Relaxed point defects in SiAl2BeO6 (Pna21)

Each is one defect in a periodic cell, named by the atoms that it adds and removes. Nearby atoms may have rearranged, and its site needn't be the most stable one. Unless it was free, the lattice is the bulk crystal's, which may come from another functional.

One interstitial H atom (Al16Be8HO48Si8, net moment 1 μB), relaxed in r2SCAN with the lattice free:
81
Lattice="-0.0006 -8.7196 -0.0008 0.0042 4.3591 -7.9498 9.357 -4.3592 -0.0049" pbc="T T T"
H 0.984 -4.421 -7.416
Al 5.872 -4.379 -7.389
Al 1.198 -2.141 -7.388
Al 5.874 -0.016 -7.393
Al 1.194 2.193 -7.385
O 8.963 -5.556 -7.323
O 4.286 -5.337 -7.324
O 8.908 -1.247 -7.294
O 4.29 -0.973 -7.323
O 7.428 -7.579 -7.245
O 2.772 -3.293 -7.24
O 7.408 -3.234 -7.248
O 2.746 1.04 -7.239
Be 2.017 -4.064 -5.973
Be 6.719 -2.477 -5.951
Al 3.806 -2.101 -5.953
Al 8.472 -8.796 -5.931
O 5.295 -7.584 -5.925
Be 6.722 -6.835 -5.949
Al 3.81 -6.457 -5.947
O 2.022 -5.647 -5.868
O 6.685 -5.266 -5.893
Al 8.486 -4.439 -5.946
O 0.592 -3.267 -5.871
O 5.293 -3.227 -5.921
O 2.007 -1.267 -5.894
O 6.68 -0.903 -5.892
Be 2.047 0.3 -5.943
O 0.616 1.047 -5.918
O 9.109 -9.954 -4.657
O 7.373 -7.681 -4.686
O 4.43 -5.301 -4.658
O 7.374 -3.318 -4.69
O 2.69 -3.217 -4.69
O 4.426 -0.938 -4.662
O 2.697 1.137 -4.679
O 9.102 -5.58 -4.645
Si 5.869 -8.721 -4.519
Si 1.2 -6.538 -4.51
Si 5.873 -4.36 -4.517
Si 1.192 -2.172 -4.51
O 5.08 -7.74 -3.351
Al 8.171 -6.547 -3.415
Al 3.489 -4.345 -3.423
Al 8.172 -2.192 -3.418
Al 3.497 0.016 -3.418
O 6.622 -9.757 -3.272
O 1.942 -5.503 -3.26
O 6.625 -5.395 -3.267
O 5.078 -3.383 -3.35
O 0.399 -3.145 -3.331
O 1.949 -1.137 -3.272
O 0.399 1.204 -3.349
O 8.745 -9.756 -1.953
Be 7.316 -9.014 -1.98
Al 5.553 -6.618 -1.979
Be 2.643 -6.242 -1.969
Be 7.322 -4.654 -1.97
Al 0.878 -4.272 -1.972
Al 5.56 -2.265 -1.981
Be 2.663 -1.893 -1.993
O 4.086 -1.133 -1.96
Al 0.884 0.08 -1.996
O 2.679 -7.817 -1.917
O 7.355 -7.444 -1.924
O 4.071 -5.495 -1.948
O 8.751 -5.4 -1.936
O 2.685 -3.458 -1.926
O 7.357 -3.082 -1.923
O 6.667 -9.863 -0.715
O 4.943 -7.784 -0.69
O 0.261 -7.446 -0.71
O 6.66 -5.506 -0.717
O 1.991 -5.387 -0.711
O 4.94 -3.418 -0.686
O 0.254 -3.12 -0.676
O 2.019 -1.074 -0.743
Si 8.162 -10.888 -0.545
Si 3.5 -8.719 -0.548
Si 8.151 -6.56 -0.545
Si 3.493 -4.354 -0.541
